Relaxed structures from a DFT study of an O vacancy in a stack of monoclinic HfO2(010) between W(110) electrodes

They can include metastable forms and reference structures, such as a clean host or a free molecule. Learned potentials proposed many of the starting structures, and made any amorphous part.

A periodic cell (Hf56O111W75), relaxed in r2SCAN:
242
Lattice="10.59 0 0 -1.6816 10.0883 0 0.0803 -0.7164 30.0287" pbc="T T T"
W 0.773 6.18 0.024
W 6.132 7.568 0.019
W 5.537 2.26 0.064
W 3.151 4.191 0.104
W 8.514 5.548 0.123
W 3.321 6.875 0.081
W 4.096 0.488 2.146
W 6.829 1.158 2.141
W 9.54 1.829 2.147
W 1.649 2.486 2.196
W 4.357 3.174 2.217
W 7.079 3.854 2.221
W 9.813 4.506 2.194
W 1.904 5.182 2.243
W 4.646 5.859 2.244
W 7.341 6.539 2.207
W -0.539 7.211 2.217
W 2.175 7.894 2.217
W 4.884 8.57 2.173
W 7.624 9.229 2.17
W -0.274 9.906 2.16
W 8.065 0.151 4.392
W 0.181 0.824 4.426
W 2.884 1.498 4.428
W 5.6 2.161 4.413
W 8.32 2.836 4.409
W 0.431 3.506 4.448
W 5.861 4.858 4.431
W 8.577 5.527 4.45
W 3.399 6.881 4.448
W 6.123 7.556 4.418
W 8.832 8.22 4.424
W 0.935 8.906 4.427
W 3.658 9.57 4.411
W 3.139 4.18 4.473
W 0.689 6.208 4.454
W 4.11 0.493 6.648
W 6.823 1.158 6.612
W 9.562 1.807 6.636
W 4.65 5.88 6.65
W 4.92 8.577 6.624
W 7.592 9.207 6.647
W 1.65 2.507 6.747
W 4.368 3.183 6.683
W 7.097 3.847 6.661
W -0.757 4.535 6.699
W 1.894 5.171 6.702
W 7.372 6.528 6.672
W -0.547 7.19 6.702
W 2.171 7.886 6.662
W -0.276 9.893 6.673
W 8.346 2.871 8.707
W 3.339 6.903 8.713
W 3.202 4.241 8.849
W 3.665 9.581 8.786
W 8.041 0.172 8.902
W 0.037 0.758 8.854
W 2.956 1.511 8.916
W 5.637 2.141 8.887
W 5.901 4.878 8.871
W 6.091 7.528 8.857
W 0.852 8.93 8.874
W 8.566 5.479 9.041
W 0.629 6.236 8.985
W 8.802 8.191 8.953
W 0.477 3.501 9.11
O 2.303 3.051 10.301
O 2.594 0.136 10.609
O 0.077 1.878 10.559
O 4.519 4.78 10.559
O 5.551 7.528 10.847
O 3.602 9.532 10.809
O 7.94 0.065 10.873
O 5.89 2.368 11.008
Hf 7.297 8.514 11.435
Hf 7.821 3.461 11.522
Hf 3.969 2.942 11.587
Hf 1.953 8.656 11.554
Hf 0.991 0.751 11.948
Hf 0.144 5.725 11.931
Hf 5.439 5.919 12.031
Hf 6.348 0.563 12.101
O 1.835 6.852 12.503
O 2.661 1.783 12.671
O 7.935 1.853 12.728
O 7.163 6.864 12.684
O 9.224 4.415 12.777
O 8.511 9.511 12.879
O 4.004 4.418 13.045
O 6.607 4.41 12.995
O 1.236 4.506 13.123
O 0.568 9.378 13.084
O 3.174 9.491 13.191
O 5.156 1.931 13.3
O -0.788 6.872 13.323
O 5.847 9.409 13.27
O 4.434 6.891 13.448
O 0.082 1.806 13.453
Hf 8.951 0.731 14.135
Hf 2.712 5.778 14.069
Hf 8.109 5.768 14.072
Hf 3.58 0.729 14.187
Hf -0.748 8.543 14.539
Hf 0.107 3.508 14.553
Hf 5.351 3.559 14.613
Hf 4.514 8.567 14.653
O 8.944 2.476 15.216
O 2.745 7.501 15.23
O 8.111 7.503 15.19
O 3.657 2.474 15.28
O 6.809 4.901 15.547
O 2.328 -0.147 15.614
O 10.303 -0.147 15.632
O 1.529 4.904 15.621
O 9.466 4.918 15.604
O 4.981 -0.124 15.74
O 7.662 -0.117 15.68
O 4.155 4.927 15.686
O 6.296 2.443 16.01
O 0.998 2.471 16.046
O 0.141 7.499 16.03
O 5.452 7.501 16.078
Hf 2.725 3.533 16.749
Hf 8.021 3.513 16.697
Hf 1.878 8.556 16.75
Hf 7.2 8.555 16.714
Hf 0.145 5.764 17.142
Hf 0.978 0.734 17.161
Hf 6.292 0.729 17.187
Hf 5.434 5.781 17.181
O 2.711 1.775 17.821
O 8.019 1.796 17.816
O 1.875 6.823 17.833
O 7.194 6.811 17.802
O 4.002 4.4 18.216
O 6.65 4.374 18.237
O 9.306 4.39 18.153
O 3.172 9.423 18.227
O 8.471 9.432 18.17
O 1.357 4.388 18.281
O 0.518 9.426 18.263
O 5.827 9.421 18.28
O 0.077 1.783 18.646
O 5.369 1.794 18.649
O -0.747 6.812 18.64
O 4.533 6.826 18.662
Hf 3.636 0.746 19.322
Hf 8.925 0.732 19.314
Hf 2.787 5.789 19.34
Hf 8.091 5.758 19.302
Hf -0.742 8.537 19.75
Hf 0.076 3.514 19.761
Hf 5.367 3.529 19.758
Hf 4.547 8.571 19.776
O 3.624 2.489 20.398
O 8.917 2.478 20.385
O 8.112 7.49 20.389
O 2.815 7.509 20.451
O 6.797 4.906 20.747
O 2.365 -0.149 20.773
O 7.646 -0.138 20.771
O 10.297 -0.149 20.848
O 1.507 4.923 20.797
O 5.001 -0.126 20.887
O 4.152 4.902 20.916
O 9.446 4.904 20.882
O 0.992 2.47 21.226
O 6.269 2.458 21.227
O 0.175 7.507 21.245
O 5.479 7.479 21.218
Hf 2.712 3.533 21.929
Hf 7.987 3.523 21.897
Hf 7.194 8.54 21.88
Hf 1.899 8.584 21.936
Hf 1.012 0.708 22.316
Hf 6.252 0.766 22.378
Hf 0.153 5.776 22.369
Hf 5.417 5.79 22.392
O 2.745 1.787 22.954
O 8.022 1.764 22.965
O 7.179 6.836 23.056
O 1.876 6.874 23.095
O 5.82 9.353 23.322
O 9.285 4.348 23.412
O 6.608 4.351 23.356
O 8.515 9.343 23.379
O 0.541 9.443 23.441
O 3.183 9.458 23.407
O 1.344 4.38 23.462
O 3.946 4.434 23.473
O 0.126 1.735 23.79
O 5.356 1.865 23.884
O -0.708 6.817 23.853
O 4.491 6.845 23.867
Hf 8.922 0.626 24.377
Hf 3.589 0.816 24.546
Hf 8.104 5.728 24.465
Hf 2.744 5.789 24.561
Hf 4.564 8.652 24.912
Hf 0.02 3.42 24.962
Hf 5.273 3.582 25.016
Hf -0.642 8.591 25.015
O 7.386 0.134 25.622
O 9.114 2.162 25.64
O 3.489 2.534 25.691
O 6.684 4.991 25.732
O 2.385 -0.119 25.93
O 4.959 -0.035 25.94
O 8.587 7.182 25.886
O 1.324 4.949 25.954
O 3.089 7.407 25.956
O 10.143 -0.399 26.102
O 9.266 4.625 26.14
O 3.944 4.93 26.257
O 5.842 7.601 26.303
O 0.53 7.579 26.433
O 0.894 2.404 26.552
O 6.154 2.666 26.608
Hf 2.456 3.601 27.188
Hf 1.984 8.903 27.174
Hf -0.19 5.943 27.324
Hf 6.43 0.747 27.373
Hf 9.975 1.245 27.407
Hf 7.513 4.085 27.366
Hf 7.505 8.091 27.353
Hf 4.509 6.572 27.489
O 8.249 -0.269 27.911
O 8.239 2.184 27.916
O 4.019 8.733 27.88
O 8.526 6.028 28.228
O 0.623 4.29 28.328
O 6.021 5.306 28.25
O 4.461 0.827 28.397
W 8.164 -0.583 29.936
W 2.998 0.771 29.858
W 8.363 2.214 29.94
W 3.745 8.724 29.877
W 0.357 0.059 29.966
W 0.559 2.76 29.961
W 5.811 4.178 30.005
W 8.958 7.47 29.958
W 1.01 8.157 29.982

A periodic cell (Hf56O111W75), relaxed in r2SCAN:
242
Lattice="10.59 0 0 -1.6816 10.0883 0 0.0803 -0.7164 30.0287" pbc="T T T"
W 0.776 6.19 0.041
W 6.135 7.579 0.033
W 5.546 2.276 0.065
W 3.166 4.211 0.112
W 8.527 5.58 0.106
W 3.335 6.895 0.093
W 6.835 1.177 2.143
W 4.103 0.508 2.152
W 9.544 1.85 2.15
W 1.655 2.506 2.203
W 4.364 3.194 2.219
W 7.088 3.875 2.217
W 9.815 4.529 2.19
W 4.655 5.877 2.249
W 7.351 6.56 2.207
W -0.533 7.236 2.227
W 2.182 7.913 2.225
W 4.892 8.589 2.179
W 7.631 9.251 2.177
W -0.267 9.928 2.17
W 1.911 5.201 2.251
W 8.071 0.17 4.396
W 0.186 0.845 4.432
W 2.891 1.518 4.433
W 5.608 2.18 4.415
W 8.326 2.855 4.411
W 5.869 4.875 4.433
W 6.131 7.573 4.421
W 8.838 8.239 4.43
W 0.942 8.925 4.433
W 3.664 9.588 4.415
W 0.437 3.525 4.452
W 3.146 4.198 4.477
W 8.583 5.545 4.451
W 0.695 6.226 4.458
W 3.406 6.899 4.452
W 6.829 1.175 6.614
W 9.567 1.825 6.64
W 4.926 8.594 6.627
W 4.116 0.51 6.651
W 4.374 3.2 6.686
W 7.102 3.863 6.663
W -0.752 4.553 6.701
W 1.899 5.189 6.706
W 4.656 5.896 6.652
W 7.378 6.544 6.675
W -0.541 7.208 6.705
W 2.177 7.903 6.666
W 7.597 9.223 6.651
W -0.271 9.911 6.676
W 1.654 2.525 6.751
W 8.352 2.885 8.711
W 3.345 6.917 8.717
W 3.672 9.596 8.787
W 8.047 0.185 8.907
W 0.043 0.773 8.857
W 2.96 1.526 8.918
W 5.645 2.152 8.89
W 3.208 4.256 8.853
W 5.908 4.889 8.871
W 6.095 7.54 8.856
W 0.857 8.946 8.875
W 8.573 5.495 9.039
W 0.635 6.252 8.989
W 8.809 8.205 8.956
W 0.483 3.515 9.115
O 2.307 3.065 10.303
O 2.604 0.143 10.612
O 0.086 1.888 10.563
O 4.528 4.776 10.56
O 5.549 7.528 10.847
O 3.604 9.527 10.808
O 7.943 0.067 10.877
O 5.892 2.367 11.01
Hf 7.298 8.512 11.435
Hf 7.82 3.452 11.52
Hf 3.969 2.938 11.59
Hf 1.953 8.651 11.552
Hf 0.991 0.745 11.947
Hf 0.147 5.72 11.931
Hf 5.441 5.918 12.031
Hf 6.347 0.558 12.103
O 1.836 6.848 12.504
O 2.659 1.781 12.672
O 7.933 1.849 12.733
O 7.166 6.859 12.681
O 9.224 4.409 12.772
O 8.511 9.505 12.88
O 4.004 4.414 13.044
O 6.607 4.406 12.995
O 1.237 4.499 13.123
O 0.567 9.372 13.081
O 3.174 9.485 13.191
O 5.155 1.925 13.298
O -0.787 6.864 13.322
O 5.846 9.402 13.269
O 4.434 6.885 13.449
O 0.081 1.799 13.452
Hf 8.951 0.724 14.135
Hf 2.711 5.772 14.07
Hf 8.109 5.76 14.069
Hf 3.578 0.722 14.186
Hf -0.75 8.535 14.537
Hf 0.107 3.499 14.552
Hf 5.351 3.553 14.612
Hf 4.513 8.56 14.652
O 8.945 2.468 15.216
O 2.744 7.493 15.229
O 8.109 7.496 15.187
O 3.657 2.466 15.28
O 6.808 4.893 15.545
O 2.326 -0.155 15.612
O 10.302 -0.156 15.631
O 1.528 4.894 15.62
O 9.465 4.91 15.601
O 4.979 -0.132 15.739
O 7.661 -0.126 15.678
O 4.153 4.919 15.684
O 6.295 2.433 16.008
O 0.997 2.462 16.044
O 0.138 7.491 16.029
O 5.45 7.492 16.077
Hf 2.723 3.523 16.747
Hf 8.02 3.504 16.695
Hf 1.875 8.546 16.747
Hf 7.199 8.545 16.711
Hf 0.143 5.755 17.14
Hf 0.976 0.724 17.159
Hf 6.29 0.72 17.184
Hf 5.432 5.771 17.179
O 2.709 1.765 17.819
O 8.017 1.785 17.814
O 1.873 6.812 17.828
O 7.193 6.799 17.797
O 4.001 4.388 18.213
O 6.647 4.363 18.233
O 9.304 4.38 18.151
O 3.169 9.412 18.225
O 8.469 9.422 18.168
O 1.354 4.377 18.279
O 0.514 9.415 18.261
O 5.824 9.411 18.278
O 0.075 1.772 18.645
O 5.366 1.782 18.647
O -0.748 6.801 18.64
O 4.531 6.814 18.66
Hf 3.632 0.733 19.32
Hf 8.922 0.72 19.312
Hf 8.087 5.747 19.299
Hf 2.783 5.776 19.336
Hf -0.747 8.526 19.748
Hf 0.073 3.503 19.758
Hf 5.365 3.516 19.755
Hf 4.541 8.56 19.77
O 3.62 2.476 20.395
O 8.913 2.466 20.382
O 2.806 7.498 20.441
O 8.103 7.484 20.379
O 6.792 4.892 20.74
O 2.358 -0.161 20.77
O 10.292 -0.16 20.848
O 7.64 -0.149 20.768
O 1.505 4.907 20.794
O 4.994 -0.14 20.884
O 4.147 4.889 20.912
O 9.441 4.891 20.88
O 6.266 2.441 21.223
O 0.986 2.459 21.227
O 0.166 7.493 21.246
O 5.465 7.472 21.218
Hf 2.709 3.516 21.926
Hf 7.984 3.508 21.894
Hf 7.188 8.53 21.876
Hf 1.893 8.568 21.93
Hf 1.005 0.699 22.317
Hf 6.25 0.748 22.372
Hf 0.153 5.757 22.364
Hf 5.409 5.778 22.383
O 8.021 1.748 22.962
O 2.743 1.77 22.951
O 7.183 6.81 23.018
O 1.885 6.854 23.083
O 6.597 4.333 23.343
O 5.817 9.338 23.325
O 9.283 4.327 23.412
O 8.509 9.337 23.377
O 0.534 9.425 23.432
O 3.178 9.438 23.404
O 1.342 4.364 23.463
O 3.941 4.417 23.47
O 0.127 1.726 23.8
O 5.356 1.843 23.879
O -0.685 6.786 23.861
O 4.495 6.824 23.877
Hf 8.918 0.623 24.383
Hf 8.088 5.717 24.448
Hf 3.586 0.788 24.54
Hf 2.738 5.77 24.559
Hf 4.557 8.636 24.912
Hf 0.012 3.418 24.967
Hf 5.27 3.563 25
Hf -0.663 8.569 24.996
O 7.383 0.119 25.623
O 9.098 2.173 25.639
O 3.493 2.508 25.68
O 6.678 4.967 25.716
O 8.451 7.251 25.744
O 2.383 -0.153 25.92
O 4.95 -0.057 25.942
O 1.33 4.926 25.958
O 3.056 7.388 25.957
O 10.149 -0.385 26.113
O 9.259 4.65 26.175
O 3.945 4.91 26.258
O 5.806 7.598 26.322
O 0.891 2.39 26.547
O 0.455 7.556 26.474
O 6.149 2.651 26.604
Hf 2.476 3.567 27.18
Hf 1.962 8.874 27.17
Hf 7.501 8.09 27.321
Hf 6.422 0.73 27.376
Hf 9.973 1.243 27.417
Hf 7.496 4.059 27.353
Hf -0.154 5.892 27.389
Hf 4.493 6.552 27.499
O 8.239 -0.275 27.917
O 8.227 2.17 27.918
O 3.999 8.723 27.885
O 6.05 5.332 28.239
O 8.545 6.253 28.172
O 0.696 4.246 28.34
O 4.467 0.84 28.403
W 8.169 -0.573 29.932
W 3.007 0.791 29.862
W 8.373 2.237 29.939
W 3.749 8.743 29.878
W 0.361 0.083 29.978
W 0.564 2.777 29.967
W 5.821 4.196 30.003
W 8.97 7.5 29.971
W 1.018 8.175 30.002

A periodic cell (Hf56O111W75), relaxed in r2SCAN:
242
Lattice="10.59 0 0 -1.6816 10.0883 0 0.0803 -0.7164 30.0287" pbc="T T T"
W 5.479 2.208 0.049
W 3.085 4.173 0.036
W 6.158 7.493 0.029
W 0.917 8.851 0.003
W 8.605 5.401 0.135
W 0.708 6.153 0.081
W 3.27 6.829 0.051
W 4.064 0.447 2.163
W 6.783 1.099 2.159
W 9.496 1.771 2.179
W 1.615 2.451 2.218
W 4.314 3.128 2.207
W 7.028 3.801 2.224
W 9.756 4.459 2.228
W 4.614 5.808 2.225
W 7.311 6.502 2.211
W -0.569 7.166 2.244
W 2.154 7.843 2.23
W 4.854 8.515 2.169
W 7.591 9.181 2.196
W -0.308 9.848 2.18
W 1.873 5.132 2.262
W 8.027 0.1 4.404
W 0.149 0.78 4.448
W 2.853 1.452 4.443
W 5.563 2.119 4.418
W 8.278 2.789 4.423
W 5.822 4.814 4.435
W 6.093 7.505 4.422
W 8.803 8.179 4.446
W 0.906 8.862 4.442
W 3.625 9.522 4.417
W 0.4 3.458 4.475
W 3.109 4.141 4.479
W 8.538 5.481 4.466
W 0.654 6.161 4.465
W 3.371 6.837 4.451
W 6.787 1.118 6.62
W 9.527 1.765 6.649
W 4.887 8.535 6.634
W 4.079 0.456 6.657
W 4.338 3.146 6.69
W 7.059 3.81 6.668
W 9.8 4.496 6.712
W 1.866 5.134 6.713
W 4.62 5.841 6.657
W 7.337 6.487 6.681
W -0.577 7.151 6.713
W 2.139 7.846 6.67
W 7.559 9.163 6.656
W -0.308 9.854 6.687
W 1.616 2.468 6.76
W 8.31 2.84 8.711
W 3.307 6.868 8.727
W 3.634 9.537 8.796
W 8.013 0.146 8.905
W 0.008 0.718 8.86
W 2.937 1.476 8.927
W 5.605 2.112 8.891
W 3.169 4.204 8.851
W 5.874 4.852 8.883
W 6.057 7.5 8.874
W 0.831 8.892 8.89
W 8.533 5.45 9.049
W 0.597 6.201 8.992
W 8.774 8.155 8.957
W 0.446 3.461 9.116
O 2.282 3.017 10.312
O 2.574 0.118 10.616
O 0.051 1.85 10.563
O 4.477 4.783 10.562
O 3.596 9.539 10.816
O 7.928 0.066 10.875
O 5.539 7.538 10.867
O 5.885 2.367 11.011
Hf 7.29 8.518 11.438
Hf 7.827 3.463 11.526
Hf 3.963 2.94 11.583
Hf 1.953 8.655 11.559
Hf 0.155 5.728 11.933
Hf 0.991 0.753 11.955
Hf 5.442 5.911 12.022
Hf 6.346 0.567 12.107
O 1.846 6.852 12.506
O 2.664 1.781 12.677
O 7.936 1.856 12.732
O 7.168 6.862 12.678
O 9.232 4.419 12.778
O 8.513 9.516 12.881
O 4.011 4.418 13.049
O 6.615 4.411 12.997
O 1.247 4.507 13.126
O 0.573 9.38 13.093
O 3.178 9.492 13.196
O 5.161 1.934 13.306
O -0.78 6.877 13.325
O 5.853 9.412 13.272
O 0.088 1.814 13.458
O 4.448 6.888 13.453
Hf 8.956 0.74 14.135
Hf 2.723 5.783 14.07
Hf 8.115 5.777 14.067
Hf 3.587 0.735 14.19
Hf -0.743 8.55 14.539
Hf 0.113 3.517 14.555
Hf 5.359 3.567 14.61
Hf 4.522 8.569 14.65
O 8.95 2.488 15.215
O 2.752 7.508 15.228
O 8.114 7.515 15.185
O 3.665 2.482 15.284
O 6.816 4.913 15.545
O 2.336 -0.135 15.62
O 10.313 -0.136 15.632
O 1.537 4.914 15.623
O 9.475 4.93 15.606
O 4.992 -0.116 15.739
O 7.672 -0.105 15.679
O 4.164 4.936 15.686
O 6.307 2.456 16.011
O 0.147 7.512 16.033
O 1.006 2.484 16.05
O 5.461 7.515 16.082
Hf 2.737 3.545 16.747
Hf 8.033 3.53 16.695
Hf 1.89 8.568 16.747
Hf 7.213 8.57 16.71
Hf 0.158 5.778 17.141
Hf 0.992 0.746 17.16
Hf 6.305 0.743 17.18
Hf 5.448 5.79 17.174
O 2.724 1.79 17.823
O 8.036 1.81 17.811
O 1.894 6.832 17.823
O 7.212 6.821 17.791
O 4.018 4.41 18.212
O 6.665 4.387 18.231
O 9.323 4.408 18.154
O 3.184 9.439 18.222
O 8.487 9.453 18.166
O 1.373 4.405 18.289
O 0.534 9.44 18.266
O 5.843 9.436 18.276
O 5.383 1.807 18.648
O -0.723 6.83 18.647
O 0.101 1.802 18.654
O 4.551 6.836 18.662
Hf 3.648 0.762 19.321
Hf 8.945 0.753 19.307
Hf 2.803 5.801 19.333
Hf 8.108 5.785 19.297
Hf 0.09 3.537 19.76
Hf 5.388 3.542 19.751
Hf -0.729 8.561 19.752
Hf 4.558 8.589 19.757
O 3.636 2.509 20.402
O 8.934 2.502 20.375
O 2.816 7.531 20.422
O 8.111 7.532 20.36
O 6.811 4.925 20.73
O 2.373 -0.122 20.775
O 7.662 -0.11 20.763
O 10.316 -0.117 20.846
O 1.531 4.94 20.812
O 5.016 -0.11 20.876
O 4.17 4.921 20.907
O 9.464 4.929 20.883
O 6.3 2.473 21.216
O 5.472 7.523 21.221
O 0.992 2.513 21.258
O 0.177 7.525 21.259
Hf 8.017 3.55 21.889
Hf 2.739 3.553 21.933
Hf 1.916 8.592 21.916
Hf 7.214 8.578 21.875
Hf 1.02 0.754 22.329
Hf 6.295 0.771 22.35
Hf 0.187 5.787 22.376
Hf 5.436 5.817 22.36
O 7.227 6.825 22.946
O 2.772 1.807 22.955
O 8.066 1.789 22.956
O 1.932 6.879 23.071
O 6.625 4.368 23.327
O 5.854 9.379 23.332
O 9.323 4.366 23.411
O 8.537 9.423 23.362
O 0.564 9.459 23.416
O 3.209 9.458 23.385
O 1.377 4.417 23.532
O 3.975 4.442 23.468
O 0.185 1.783 23.867
O 5.407 1.861 23.857
O -0.615 6.809 23.896
O 4.526 6.845 23.876
Hf 8.951 0.7 24.409
Hf 8.109 5.776 24.434
Hf 3.637 0.784 24.5
Hf 2.774 5.811 24.576
Hf 4.594 8.657 24.907
Hf 0.02 3.496 25.01
Hf 5.332 3.593 24.955
Hf -0.643 8.629 24.963
O 8.286 7.47 25.496
O 7.435 0.133 25.643
O 9.096 2.277 25.661
O 3.583 2.502 25.666
O 6.718 4.983 25.699
O 2.418 -0.08 25.897
O 4.994 -0.044 25.922
O 3.062 7.413 25.956
O 10.205 -0.266 26.128
O 1.378 4.941 26.095
O 9.276 4.808 26.168
O 4.008 4.928 26.225
O 5.778 7.615 26.323
O 0.444 7.64 26.461
O 6.2 2.665 26.586
O 0.898 2.51 26.663
Hf 2.627 3.512 27.124
Hf 7.5 8.231 27.204
Hf 1.972 8.947 27.189
Hf 7.53 4.057 27.324
Hf 6.4 0.736 27.379
Hf -0.061 5.982 27.425
Hf 10.022 1.295 27.485
Hf 4.503 6.567 27.506
O 8.193 -0.218 27.943
O 3.995 8.742 27.896
O 8.314 2.248 27.985
O 8.73 6.788 27.952
O 6.132 5.379 28.237
O 4.367 0.82 28.334
O -0.316 4.274 28.74
W 8.129 -0.634 29.936
W 2.945 0.73 29.861
W 8.917 7.42 29.926
W 3.715 8.668 29.895
W 0.297 0.009 30.002
W 8.267 2.085 30.005
W 0.572 2.669 30.016
W 5.813 4.13 29.995

A periodic cell (Hf56O111W75), relaxed in r2SCAN:
242
Lattice="10.59 0 0 -1.6816 10.0883 0 0.0803 -0.7164 30.0287" pbc="T T T"
W 0.244 0.851 0.025
W 0.489 3.516 0.029
W 0.956 8.97 0.043
W 5.556 2.312 0.147
W 3.133 4.28 0.084
W 8.609 5.527 0.14
W 0.754 6.284 0.103
W 3.32 6.962 0.089
W 6.151 7.608 0.053
W 4.09 0.556 2.228
W 6.824 1.207 2.194
W 9.525 1.88 2.204
W 1.644 2.564 2.245
W 4.337 3.232 2.242
W 9.783 4.571 2.239
W 7.336 6.61 2.224
W 2.191 7.963 2.249
W 4.889 8.624 2.195
W 7.624 9.285 2.213
W -0.267 9.963 2.203
W 7.065 3.915 2.255
W 1.898 5.25 2.287
W 4.637 5.917 2.257
W -0.542 7.276 2.256
W 8.058 0.197 4.427
W 8.31 2.89 4.445
W 6.121 7.602 4.441
W 3.654 9.623 4.442
W 0.177 0.878 4.468
W 2.878 1.551 4.471
W 5.593 2.221 4.451
W 0.426 3.557 4.493
W 3.134 4.237 4.502
W 5.85 4.912 4.455
W 8.568 5.581 4.484
W 0.685 6.261 4.48
W 3.398 6.938 4.473
W 8.832 8.277 4.46
W 0.932 8.958 4.468
W 6.817 1.205 6.641
W 1.398 -0.146 6.702
W 4.105 0.545 6.674
W 9.554 1.855 6.668
W 4.363 3.234 6.712
W 7.087 3.896 6.689
W -0.764 4.589 6.73
W 1.89 5.224 6.731
W 4.645 5.927 6.674
W 7.367 6.573 6.696
W -0.552 7.241 6.731
W 2.168 7.935 6.689
W 4.917 8.621 6.652
W 7.586 9.252 6.676
W 1.64 2.559 6.779
W 8.342 2.916 8.731
W 3.337 6.944 8.746
W 3.666 9.62 8.804
W 8.041 0.216 8.93
W 0.036 0.799 8.88
W 2.955 1.554 8.939
W 5.637 2.174 8.912
W 3.196 4.284 8.876
W 5.905 4.917 8.889
W 6.083 7.565 8.876
W 0.851 8.973 8.892
W 0.626 6.281 9.013
W 8.801 8.233 8.974
W 0.476 3.537 9.136
W 8.563 5.53 9.055
O 2.293 3.092 10.325
O 2.613 0.163 10.626
O 0.078 1.91 10.585
O 4.519 4.776 10.567
O 3.599 9.535 10.817
O 7.942 0.085 10.893
O 5.529 7.545 10.867
O 5.89 2.372 11.024
Hf 7.286 8.518 11.448
Hf 7.819 3.439 11.526
Hf 3.96 2.93 11.6
Hf 1.949 8.644 11.55
Hf 0.988 0.738 11.945
Hf 0.157 5.712 11.933
Hf 5.447 5.913 12.027
Hf 6.342 0.556 12.116
O 1.84 6.842 12.508
O 2.651 1.778 12.684
O 7.173 6.852 12.675
O 7.92 1.847 12.756
O 9.229 4.4 12.769
O 8.512 9.496 12.885
O 4.01 4.406 13.046
O 6.61 4.402 12.997
O 1.245 4.487 13.119
O 0.566 9.362 13.076
O 3.174 9.473 13.194
O 5.149 1.915 13.299
O -0.785 6.854 13.319
O 5.849 9.389 13.265
O 0.077 1.789 13.451
O 4.441 6.873 13.45
Hf 8.953 0.714 14.137
Hf 8.113 5.748 14.062
Hf 2.717 5.76 14.067
Hf 3.577 0.709 14.184
Hf 0.112 3.488 14.546
Hf -0.748 8.524 14.53
Hf 5.358 3.543 14.607
Hf 4.516 8.546 14.649
O 8.956 2.454 15.22
O 2.749 7.48 15.223
O 8.111 7.483 15.18
O 3.667 2.451 15.278
O 6.814 4.88 15.541
O 2.328 -0.172 15.603
O 10.304 -0.17 15.627
O 1.533 4.878 15.613
O 9.469 4.898 15.595
O 4.981 -0.144 15.732
O 7.665 -0.142 15.672
O 4.158 4.907 15.675
O 1.004 2.445 16.034
O 6.305 2.419 15.997
O 0.14 7.474 16.019
O 5.453 7.478 16.073
Hf 2.729 3.503 16.737
Hf 8.026 3.49 16.689
Hf 1.878 8.529 16.738
Hf 7.204 8.527 16.703
Hf 0.983 0.706 17.148
Hf 0.149 5.741 17.129
Hf 6.296 0.705 17.171
Hf 5.442 5.749 17.164
O 2.715 1.743 17.805
O 8.026 1.767 17.802
O 1.883 6.788 17.809
O 7.202 6.779 17.785
O 9.312 4.362 18.146
O 6.655 4.343 18.221
O 4.012 4.363 18.196
O 0.518 9.391 18.24
O 3.175 9.389 18.209
O 8.477 9.404 18.158
O 1.36 4.357 18.269
O 5.831 9.393 18.265
O 0.086 1.756 18.636
O 5.373 1.76 18.632
O -0.74 6.779 18.634
O 4.542 6.786 18.648
Hf 3.634 0.71 19.307
Hf 8.934 0.703 19.294
Hf 2.789 5.74 19.314
Hf 8.09 5.733 19.292
Hf 0.073 3.491 19.742
Hf 5.378 3.49 19.741
Hf -0.743 8.507 19.736
Hf 4.541 8.535 19.739
O 8.922 2.449 20.36
O 3.622 2.465 20.365
O 2.803 7.465 20.398
O 8.093 7.477 20.354
O 2.356 -0.196 20.734
O 7.654 -0.175 20.75
O 6.794 4.871 20.722
O 10.298 -0.175 20.834
O 1.51 4.885 20.785
O 4.998 -0.169 20.853
O 4.152 4.869 20.893
O 9.443 4.869 20.884
O 6.302 2.407 21.19
O 0.97 2.456 21.228
O 0.162 7.442 21.233
O 5.439 7.472 21.224
Hf 2.718 3.5 21.906
Hf 8.002 3.488 21.877
Hf 1.892 8.502 21.89
Hf 7.191 8.515 21.869
Hf 1.001 0.702 22.297
Hf 6.302 0.688 22.316
Hf 0.168 5.719 22.374
Hf 5.402 5.768 22.362
O 2.779 1.715 22.852
O 8.076 1.721 22.937
O 7.203 6.76 22.934
O 1.909 6.795 23.078
O 6.603 4.303 23.306
O 3.209 9.349 23.344
O 5.839 9.315 23.339
O 0.527 9.363 23.325
O 9.303 4.298 23.429
O 3.952 4.383 23.446
O 8.509 9.365 23.353
O 1.36 4.312 23.475
O 5.428 1.776 23.799
O 0.2 1.715 23.872
O -0.666 6.744 23.885
O 4.521 6.766 23.917
Hf 8.946 0.645 24.403
Hf 3.627 0.676 24.383
Hf 8.063 5.705 24.429
Hf 2.713 5.699 24.608
Hf 5.29 3.503 24.892
Hf -0.705 8.569 24.911
Hf 4.549 8.579 24.922
Hf 0.022 3.451 25.009
O 3.551 2.412 25.452
O 8.206 7.404 25.497
O 7.433 0.048 25.648
O 2.335 -0.135 25.724
O 9.106 2.206 25.668
O 6.639 4.929 25.676
O 4.953 -0.071 25.871
O 1.212 4.999 25.947
O 3.04 7.328 25.99
O 10.176 -0.328 26.14
O 9.189 4.751 26.202
O 3.921 4.728 26.273
O 5.668 7.584 26.446
O 0.369 7.668 26.484
O 6.122 2.613 26.591
O 0.898 2.479 26.719
Hf 7.448 8.181 27.21
Hf 1.842 9.03 27.163
Hf 2.799 2.888 27.266
Hf 7.45 4.034 27.32
Hf -0.072 5.936 27.341
Hf 6.45 0.705 27.354
Hf 9.985 1.244 27.507
Hf 4.394 6.359 27.456
O 3.37 0.999 27.815
O 8.232 -0.196 27.945
O 3.841 9.005 27.925
O 8.312 2.273 27.988
O 8.745 6.81 27.99
O 6.134 5.411 28.213
O -0.255 4.384 28.79
W 2.967 0.869 29.798
W 8.954 7.537 29.938
W 3.703 8.896 29.904
W 8.156 -0.53 29.97
W 8.318 2.197 30.014
W 5.862 4.248 30.019
